Relaxed structures from a DFT study of a regular O atom near the interface of amorphous Al2O3 on β-Ga2O3(-201)

They can include metastable forms and reference structures, such as a clean host or a free molecule. Learned potentials proposed many of the starting structures, and made any amorphous part.

A reaction's end (Al48Ga60HO162, charge +1), relaxed in r2SCAN:
271
Lattice="10.5862 0 0 0.3246 10.5813 0 0 0 25.3893" pbc="T T T"
Al 0.449 9.935 0.037
Ga 5.957 8.685 0.136
Ga 3.666 6.658 0.221
Ga 7.82 0.148 0.433
Ga 9.869 2.256 0.357
Ga 1.677 4.236 0.446
O 3.368 4.856 0.815
O 5.436 6.944 0.787
O 7.597 9.075 1.037
O 0.977 2.67 1.087
O 0.388 5.517 1.076
O 4.75 9.952 1.106
O 9.582 0.472 1.185
O 3.87 1.911 1.24
O 6.196 4.019 1.161
O 8.377 6.137 1.168
O 6.641 1.435 1.265
O 2.598 7.693 1.283
O 10.479 8.492 1.312
O 1.839 10.429 1.315
O 8.806 3.389 1.413
Ga 6.449 5.885 2.021
Ga 4.332 3.763 2.085
Ga 2.071 1.601 2.233
Ga 1.032 7.184 2.245
Ga 8.684 8.023 2.189
Ga 3.204 9.274 2.169
Ga 5.061 0.792 2.419
Ga 7.263 2.899 2.484
Ga 9.377 4.946 2.482
Ga 10.838 10.111 2.635
O 4.933 5.308 3.127
O 2.759 3.21 3.162
O 7.115 7.359 3.158
O 3.312 0.382 3.298
O 5.5 2.523 3.334
O 9.892 6.714 3.261
O 7.662 4.637 3.36
O 2.068 6.031 3.43
O 4.282 8.187 3.42
O 1.487 8.83 3.408
O 0.625 1.075 3.49
O 9.254 9.444 3.458
O 6.45 10.255 3.509
O 8.321 1.765 3.6
O 10.518 3.929 3.573
Ga 3.78 6.494 3.955
Ga 5.983 8.534 4.013
Ga 10.005 2.263 4.147
Ga 1.657 4.357 4.069
Ga 7.789 0.1 4.154
Ga 9.761 6.88 5.131
Ga 3.201 0.517 5.153
Ga 5.383 2.645 5.191
Ga 7.565 4.766 5.207
Ga 1.389 8.95 5.247
O 4.899 0.957 5.722
O 9.268 5.207 5.733
O 0.855 7.277 5.747
O 7.077 3.081 5.756
O 3.072 9.431 5.757
O 4.228 3.84 5.936
O 1.499 4.486 5.936
O 6.415 5.961 5.945
O 3.67 6.604 5.866
O 8.616 8.054 5.949
O 5.868 8.709 5.899
O 7.693 0.257 5.996
O 2.07 1.712 5.959
O 9.876 2.386 5.997
O 10.801 10.164 5.977
Ga 4.858 5.38 6.933
Ga 7.06 7.49 6.949
Ga 4.107 8.348 6.938
Ga 0.514 1.129 6.973
Ga 8.115 2.023 7.008
Ga 2.688 3.247 6.963
Ga 10.298 4.14 6.981
Ga 1.909 6.231 6.955
Ga 9.242 9.587 6.977
Ga 6.263 10.48 6.971
O 9.329 0.77 8
O 6.558 1.438 8.008
O 0.932 2.892 7.983
O 8.741 3.568 8.013
O 3.117 5.02 7.985
O 0.36 5.656 8.008
O 5.288 7.122 7.973
O 2.54 7.773 7.966
O 7.472 9.228 7.99
O 4.729 9.883 7.985
O 1.549 0.064 8.22
O 3.727 2.191 8.209
O 5.891 4.322 8.209
O 8.087 6.431 8.216
O 10.278 8.53 8.224
Ga 3.251 0.501 8.752
Ga 5.413 2.642 8.777
Ga 7.58 4.762 8.778
Ga 9.785 6.851 8.774
Ga 1.394 8.958 8.769
Ga 9.222 0.889 9.849
Ga 0.821 3.023 9.831
Ga 3.009 5.146 9.847
Ga 5.187 7.255 9.83
Ga 7.368 9.363 9.844
O 0.326 1.348 10.413
O 2.507 3.471 10.413
O 4.691 5.594 10.447
O 6.873 7.689 10.43
O 9.053 9.799 10.438
O 3.14 0.632 10.618
O 8.059 2.091 10.614
O 5.311 2.769 10.646
O 10.247 4.227 10.589
O 4.032 8.435 10.629
O 1.271 9.085 10.637
O 6.208 10.57 10.604
O 7.484 4.888 10.652
O 1.861 6.339 10.665
O 9.683 6.99 10.651
Ga 1.374 0.269 11.617
Ga 6.502 1.518 11.628
Ga 3.559 2.405 11.645
Ga 8.696 3.633 11.589
Ga 0.294 5.75 11.626
Ga 4.669 9.984 11.614
Ga 5.722 4.523 11.694
Ga 7.909 6.632 11.674
Ga 2.477 7.875 11.661
Ga 10.103 8.728 11.674
O 2.022 1.792 12.639
O 4.75 1.165 12.702
O 6.951 3.283 12.704
O 4.147 3.957 12.666
O 9.152 5.376 12.687
O 6.372 6.053 12.728
O 8.55 8.145 12.705
O 2.896 9.606 12.661
O 10.729 10.28 12.655
O 7.538 0.448 12.845
O 9.745 2.583 12.807
O 0.688 7.537 12.795
O 5.719 8.927 12.846
O 1.3 4.688 12.861
O 3.483 6.859 12.967
Ga 9.233 0.914 13.341
Ga 0.861 2.984 13.368
Ga 2.982 5.155 13.447
Ga 5.193 7.278 13.433
Ga 7.405 9.356 13.441
Al 9.269 5.319 14.439
Al 2.811 9.728 14.421
Al 4.672 1.2 14.5
Al 6.904 3.347 14.489
Al 0.527 7.665 14.604
O 4.465 10.137 14.929
O 6.298 1.752 14.973
O 8.585 3.797 15
O 1.337 0.285 15.127
O 0.186 5.973 15.104
O 9.12 0.988 15.197
O 0.763 2.953 15.211
O 5.686 4.488 15.188
O 2.137 8.259 15.16
O 3.542 2.308 15.348
O 2.906 5.066 15.267
O 8.107 6.453 15.301
O 5.434 7.373 15.296
O 7.302 9.517 15.299
O 9.973 8.803 15.463
Al 6.399 5.994 15.884
Al 1.885 1.763 16.023
Al 4.063 3.889 16.09
H 8.672 6.509 16.124
Al 10.654 10.413 16.072
Al 7.28 0.758 16.157
Al 9.643 2.728 16.202
Al 5.571 9.078 16.169
Al 1.359 5.145 16.434
Al 8.46 8.645 16.656
O 5.61 0.181 17.04
O 7.944 2.337 17.026
Al 2.337 8.318 16.965
O 0.129 1.403 17.107
O 10.445 4.193 17.174
O 3.953 9.048 17.246
O 1.48 6.788 17.332
O 8.648 10.32 17.338
O 2.619 4.141 17.414
O 6.917 5.307 17.399
O 6.766 8.184 17.388
O 1.06 9.498 17.431
O 2.605 1.054 17.555
O 9.241 7.205 17.634
O 5.082 3.56 17.656
Al 4.081 0.149 17.922
Al 6.951 3.428 18.092
Al 1.072 0.457 18.298
Al 8.171 5.966 18.425
Al 3.779 4.123 18.72
Al 0.347 7.416 18.71
Al 7.739 0.563 18.918
Al 10.184 4.103 18.911
O 8.427 4.269 18.992
O 6.588 1.939 19.162
Al 6.577 8.296 19.166
O 10.644 5.759 19.546
O 2.058 7.895 19.614
O 4.352 0.446 19.67
O 4.134 5.57 19.656
O 4.871 8.351 19.721
O 0.442 2.878 19.848
O 7.457 6.84 19.757
O 7.501 9.649 19.766
O 9.116 0.705 19.931
O 10.256 8.588 19.897
O 1.137 0.169 19.961
O 3.458 2.941 19.991
Al 3.567 7.179 20.131
Al 5.178 2.079 20.29
Al 1.913 3.074 20.821
Al 4.378 9.728 20.815
Al 10.51 1.276 20.928
Al 1.191 9.102 20.865
Al 9.033 9.605 20.907
O 5.785 3.726 20.966
Al 4.995 5.299 21.347
Al 0.29 5.822 21.308
Al 7.959 6.503 21.437
O 1.635 4.666 21.661
O 9.211 5.238 21.84
O 4.054 6.858 21.807
O 2.88 9.419 21.77
O 8.63 8.037 21.949
O 10.579 10.227 21.93
O 5.374 1.475 21.976
O 1.55 1.824 21.954
O 0.871 7.332 21.991
O 6.372 6.24 22.087
O 5.517 9.317 22.09
O 9.483 2.21 22.249
O 8.123 10.559 22.334
Al 6.136 0.069 22.758
Al 5.585 3.136 22.773
O 4.257 4.4 22.763
Al 5.452 7.644 22.843
Al 8.871 3.732 22.911
Al 9.237 0.652 23.239
Al 2.618 4.759 23.173
O 7.172 3.701 23.493
Al 3.078 9.406 23.568
Al 1.718 1.718 23.684
Al 0.954 7.37 23.733
Al 8.604 8.29 23.705
O 6.893 7.961 23.999
O 3.037 0.529 24.1
O 2.035 3.405 24.15
O 2.165 6.132 24.21
O 9.845 7.036 24.244
O 4.24 8.152 24.192
O 1.501 8.95 24.262
O 0.221 1.023 24.362
O 5.253 2.415 24.412
O 9.739 4.147 24.412
O 9.395 9.728 24.415
O 6.177 10.495 24.508
O 8.247 1.671 24.683
Al 4.47 0.967 25.151
Al 6.803 2.877 25.154
Al 9.57 5.653 25.306

A reaction's end (Al48Ga60HO162, charge +1), relaxed in HSE06:
271
Lattice="10.5862 0 0 0.3246 10.5813 0 0 0 25.3893" pbc="T T T"
Al 0.451 9.912 0.028
Ga 5.964 8.667 0.125
Ga 3.667 6.644 0.225
Ga 9.867 2.24 0.349
Ga 7.827 0.131 0.43
Ga 1.676 4.228 0.417
O 3.365 4.842 0.801
O 5.439 6.931 0.776
O 7.6 9.062 1.023
O 0.986 2.655 1.054
O 0.387 5.499 1.059
O 4.753 9.944 1.103
O 9.585 0.455 1.169
O 3.873 1.896 1.238
O 6.196 4.002 1.155
O 8.381 6.119 1.166
O 6.646 1.424 1.255
O 2.602 7.683 1.286
O 10.48 8.483 1.312
O 1.837 10.415 1.313
O 8.809 3.373 1.41
Ga 6.45 5.879 2.016
Ga 4.33 3.757 2.076
Ga 2.068 1.599 2.225
Ga 1.031 7.184 2.247
Ga 8.685 8.02 2.187
Ga 3.204 9.271 2.165
Ga 5.057 0.791 2.42
Ga 7.263 2.896 2.477
Ga 9.373 4.941 2.476
Ga 10.839 10.108 2.625
O 2.751 3.213 3.147
O 4.925 5.31 3.108
O 7.109 7.361 3.145
O 3.308 0.385 3.298
O 5.5 2.522 3.331
O 9.889 6.714 3.258
O 7.66 4.635 3.356
O 2.068 6.029 3.426
O 4.283 8.185 3.415
O 1.48 8.832 3.409
O 9.248 9.453 3.444
O 0.614 1.081 3.473
O 6.451 10.255 3.505
O 8.319 1.766 3.599
O 10.517 3.926 3.566
Ga 3.779 6.495 3.951
Ga 5.981 8.536 4.009
Ga 10.002 2.265 4.147
Ga 1.653 4.357 4.063
Ga 7.787 0.103 4.155
Ga 9.761 6.888 5.131
Ga 3.2 0.528 5.155
Ga 5.385 2.654 5.19
Ga 7.566 4.774 5.205
Ga 1.386 8.962 5.249
O 4.899 0.968 5.715
O 7.078 3.091 5.75
O 9.269 5.215 5.723
O 0.854 7.288 5.739
O 3.07 9.442 5.749
O 4.237 3.845 5.948
O 1.502 4.493 5.93
O 3.674 6.61 5.86
O 5.869 8.716 5.894
O 7.694 0.268 5.996
O 2.074 1.72 5.975
O 9.88 2.398 5.997
O 6.422 5.967 5.952
O 8.622 8.062 5.956
O 10.805 10.174 5.995
Ga 4.86 5.394 6.936
Ga 1.908 6.245 6.949
Ga 4.106 8.365 6.934
Ga 0.511 1.149 6.985
Ga 8.113 2.042 7.011
Ga 2.688 3.265 6.969
Ga 10.297 4.155 6.982
Ga 7.06 7.503 6.951
Ga 9.239 9.602 6.984
Ga 6.262 10.498 6.972
O 2.53 7.798 7.948
O 9.322 0.801 8.009
O 6.551 1.465 8.004
O 0.927 2.921 7.996
O 8.736 3.59 8.01
O 3.112 5.042 7.983
O 0.352 5.677 7.995
O 5.282 7.144 7.969
O 7.465 9.251 7.988
O 4.719 9.911 7.974
O 1.547 0.088 8.231
O 3.73 2.215 8.22
O 5.898 4.342 8.219
O 8.089 6.445 8.219
O 10.274 8.546 8.228
Ga 3.248 0.528 8.755
Ga 5.413 2.667 8.788
Ga 7.584 4.781 8.794
Ga 9.785 6.867 8.779
Ga 1.389 8.981 8.762
Ga 0.812 3.069 9.85
Ga 2.999 5.177 9.845
Ga 5.186 7.279 9.827
Ga 7.364 9.396 9.844
Ga 9.213 0.941 9.86
O 0.317 1.395 10.425
O 2.506 3.503 10.417
O 4.683 5.619 10.434
O 6.869 7.721 10.415
O 9.048 9.845 10.42
O 5.887 0.025 10.617
O 3.14 0.67 10.625
O 10.241 4.252 10.648
O 4.027 8.464 10.618
O 1.269 9.118 10.629
O 8.068 2.134 10.674
O 5.32 2.806 10.66
O 7.493 4.915 10.667
O 1.845 6.36 10.658
O 9.682 7.011 10.651
Ga 1.371 0.313 11.623
Ga 2.467 7.903 11.638
Ga 4.657 10.018 11.6
Ga 6.496 1.559 11.65
Ga 3.552 2.449 11.664
Ga 8.686 3.69 11.663
Ga 5.719 4.563 11.695
Ga 0.281 5.789 11.664
Ga 7.908 6.667 11.68
Ga 10.1 8.771 11.652
O 2.004 1.843 12.65
O 8.537 8.214 12.643
O 10.717 10.329 12.628
O 4.755 1.227 12.718
O 4.153 3.995 12.681
O 6.341 6.109 12.683
O 2.891 9.648 12.659
O 6.943 3.362 12.767
O 9.133 5.45 12.761
O 0.695 7.567 12.77
O 5.691 8.972 12.824
O 7.523 0.497 12.874
O 9.711 2.646 12.903
O 1.305 4.717 12.87
O 3.463 6.881 12.934
Ga 9.229 0.944 13.344
Ga 0.844 3.036 13.402
Ga 2.979 5.188 13.447
Ga 5.167 7.316 13.395
Ga 7.38 9.385 13.399
Al 2.818 9.777 14.418
Al 4.697 1.281 14.511
Al 6.867 3.48 14.553
Al 9.164 5.578 14.553
Al 0.593 7.676 14.571
O 4.46 10.231 14.941
O 6.312 1.842 15.037
O 0.205 6.017 15.121
O 2.189 8.274 15.135
O 1.333 0.281 15.165
O 9.124 1.028 15.2
O 0.776 2.94 15.246
O 8.521 3.993 15.168
O 8.063 6.806 15.244
O 5.318 7.482 15.234
O 5.712 4.675 15.306
O 2.895 5.086 15.262
O 7.278 9.537 15.25
O 3.583 2.373 15.397
O 10.037 8.812 15.368
Al 1.919 1.748 16.026
Al 6.482 6.345 15.956
Al 7.333 0.704 16.112
Al 4.117 3.988 16.107
Al 5.553 9.12 16.106
Al 10.577 10.386 16.14
Al 9.686 2.71 16.216
Al 1.399 5.174 16.436
Al 8.526 8.347 16.389
H 7.873 4.755 16.566
Al 2.372 8.314 16.925
O 5.665 0.109 17.079
O 0.133 1.371 17.144
O 8.005 2.253 17.087
O 10.497 4.181 17.208
O 7.34 5.29 17.208
O 3.967 9.051 17.235
O 8.713 10.178 17.224
O 1.548 6.788 17.341
O 6.695 7.932 17.266
O 2.757 4.197 17.431
O 1.066 9.441 17.461
O 2.63 1.034 17.561
O 9.368 7.277 17.681
O 5.262 3.623 17.759
Al 4.105 0.114 17.926
Al 1.103 0.416 18.3
Al 7.028 3.217 18.256
Al 8.509 5.933 18.475
Al 0.382 7.499 18.66
Al 7.791 0.39 18.831
Al 3.881 4.092 18.759
Al 10.215 4 18.927
O 8.455 4.155 19.013
Al 6.607 8.151 19.075
O 6.622 1.759 19.217
O 10.5 5.744 19.508
O 2.08 7.847 19.644
O 4.353 0.384 19.676
O 4.18 5.537 19.692
O 7.494 6.7 19.689
O 4.913 8.27 19.702
O 7.547 9.494 19.675
O 0.478 2.804 19.847
O 9.122 0.615 19.904
O 10.304 8.562 19.935
O 1.159 0.13 19.964
O 3.486 2.886 19.985
Al 3.586 7.131 20.152
Al 5.191 1.99 20.308
Al 1.941 3.02 20.821
Al 4.411 9.647 20.797
Al 10.513 1.214 20.92
Al 1.221 9.067 20.877
Al 9.051 9.542 20.89
O 5.803 3.657 20.952
Al 0.268 5.801 21.278
Al 5.018 5.246 21.351
Al 7.962 6.446 21.405
O 1.635 4.643 21.606
O 9.21 5.187 21.832
O 4.067 6.811 21.827
O 2.911 9.371 21.766
O 8.632 7.976 21.921
O 10.593 10.194 21.933
O 5.382 1.419 21.992
O 1.557 1.789 21.957
O 0.874 7.282 21.993
O 6.383 6.202 22.066
O 5.541 9.265 22.075
O 9.474 2.164 22.23
O 8.131 10.488 22.319
O 4.25 4.338 22.73
Al 6.148 0.012 22.759
Al 5.584 3.08 22.772
Al 5.465 7.606 22.84
Al 8.866 3.684 22.908
Al 2.615 4.745 23.134
Al 9.244 0.609 23.227
O 7.165 3.656 23.485
Al 3.087 9.379 23.566
Al 1.718 1.696 23.685
Al 0.954 7.337 23.73
Al 8.61 8.262 23.675
O 6.902 7.933 23.985
O 3.034 0.502 24.101
O 2.023 3.398 24.118
O 2.172 6.103 24.195
O 9.844 7.008 24.234
O 4.251 8.13 24.188
O 1.507 8.918 24.255
O 0.22 0.998 24.354
O 5.251 2.38 24.413
O 9.723 4.119 24.406
O 9.401 9.695 24.402
O 6.174 10.46 24.502
O 8.247 1.641 24.672
Al 4.469 0.934 25.155
Al 6.797 2.842 25.156
Al 9.565 5.628 25.299
